Relaxed structures: TiSi2

Hydrostatic pressure was applied to TiSi2. The atoms and the lattice relaxed at each pressure.

TiSi2 (P6222), relaxed in WC (SIESTA):
{"group": "P6_222", "cell": {"a": 4.701, "c": 6.567}, "sites": [["Si", "6i", 0.1626, 0.3251, 0], ["Ti", "3c", 0, 0.5, "2/3"]]}

TiSi2 (P6222), at 1.5 GPa, relaxed in r2SCAN (our DFT code):
{"group": "P6_222", "cell": {"a": 4.689, "c": 6.544}, "sites": [["Si", "6i", 0.1616, 0.3233, 0], ["Ti", "3c", 0, 0.5, "2/3"]]}

TiSi2 (P6222), at 1.5 GPa, relaxed in PBEsol (VASP):
{"group": "P6_222", "cell": {"a": 4.669, "c": 6.526}, "sites": [["Si", "6i", 0.1627, 0.3254, 0], ["Ti", "3c", 0, 0.5, "2/3"]]}

TiSi2 (P6222), at 1.5 GPa, relaxed in LDA (our DFT code):
{"group": "P6_222", "cell": {"a": 4.636, "c": 6.479}, "sites": [["Si", "6i", 0.163, 0.3259, 0], ["Ti", "3c", 0, 0.5, "2/3"]]}

TiSi2 (P6222), at 1.5 GPa, relaxed in HSE06 (our DFT code):
{"group": "P6_222", "cell": {"a": 4.682, "c": 6.521}, "sites": [["Si", "6i", 0.1618, 0.3237, 0], ["Ti", "3c", 0, 0.5, "2/3"]]}

TiSi2 (P6222), at 1.5 GPa, relaxed in WC (SIESTA):
{"group": "P6_222", "cell": {"a": 4.684, "c": 6.549}, "sites": [["Si", "6i", 0.1626, 0.3252, 0], ["Ti", "3c", 0, 0.5, "2/3"]]}

TiSi2 (P6222), at 3 GPa, relaxed in r2SCAN (our DFT code):
{"group": "P6_222", "cell": {"a": 4.673, "c": 6.526}, "sites": [["Si", "6i", 0.1617, 0.3235, 0], ["Ti", "3c", 0, 0.5, "2/3"]]}

TiSi2 (P6222), at 3 GPa, relaxed in PBEsol (VASP):
{"group": "P6_222", "cell": {"a": 4.654, "c": 6.509}, "sites": [["Si", "6i", 0.1628, 0.3255, 0], ["Ti", "3c", 0, 0.5, "2/3"]]}

TiSi2 (P6222), at 3 GPa, relaxed in LDA (our DFT code):
{"group": "P6_222", "cell": {"a": 4.622, "c": 6.462}, "sites": [["Si", "6i", 0.163, 0.326, 0], ["Ti", "3c", 0, 0.5, "2/3"]]}

TiSi2 (P6222), at 3 GPa, relaxed in HSE06 (our DFT code):
{"group": "P6_222", "cell": {"a": 4.667, "c": 6.505}, "sites": [["Si", "6i", 0.1619, 0.3238, 0], ["Ti", "3c", 0, 0.5, "2/3"]]}

TiSi2 (P6222), at 3 GPa, relaxed in WC (SIESTA):
{"group": "P6_222", "cell": {"a": 4.669, "c": 6.531}, "sites": [["Si", "6i", 0.1626, 0.3253, 0], ["Ti", "3c", 0, 0.5, "2/3"]]}

TiSi2 (P6222), at 4.5 GPa, relaxed in r2SCAN (our DFT code):
{"group": "P6_222", "cell": {"a": 4.658, "c": 6.509}, "sites": [["Si", "6i", 0.1618, 0.3236, 0], ["Ti", "3c", 0, 0.5, "2/3"]]}

TiSi2 (P6222), at 4.5 GPa, relaxed in PBEsol (VASP):
{"group": "P6_222", "cell": {"a": 4.639, "c": 6.492}, "sites": [["Si", "6i", 0.1628, 0.3257, 0], ["Ti", "3c", 0, 0.5, "2/3"]]}

TiSi2 (P6222), at 4.5 GPa, relaxed in LDA (our DFT code):
{"group": "P6_222", "cell": {"a": 4.608, "c": 6.447}, "sites": [["Si", "6i", 0.1631, 0.3262, 0], ["Ti", "3c", 0, 0.5, "2/3"]]}

TiSi2 (P6222), at 4.5 GPa, relaxed in HSE06 (our DFT code):
{"group": "P6_222", "cell": {"a": 4.653, "c": 6.489}, "sites": [["Si", "6i", 0.162, 0.324, 0], ["Ti", "3c", 0, 0.5, "2/3"]]}

TiSi2 (P6222), at 4.5 GPa, relaxed in WC (SIESTA):
{"group": "P6_222", "cell": {"a": 4.654, "c": 6.513}, "sites": [["Si", "6i", 0.1627, 0.3254, 0], ["Ti", "3c", 0, 0.5, "2/3"]]}
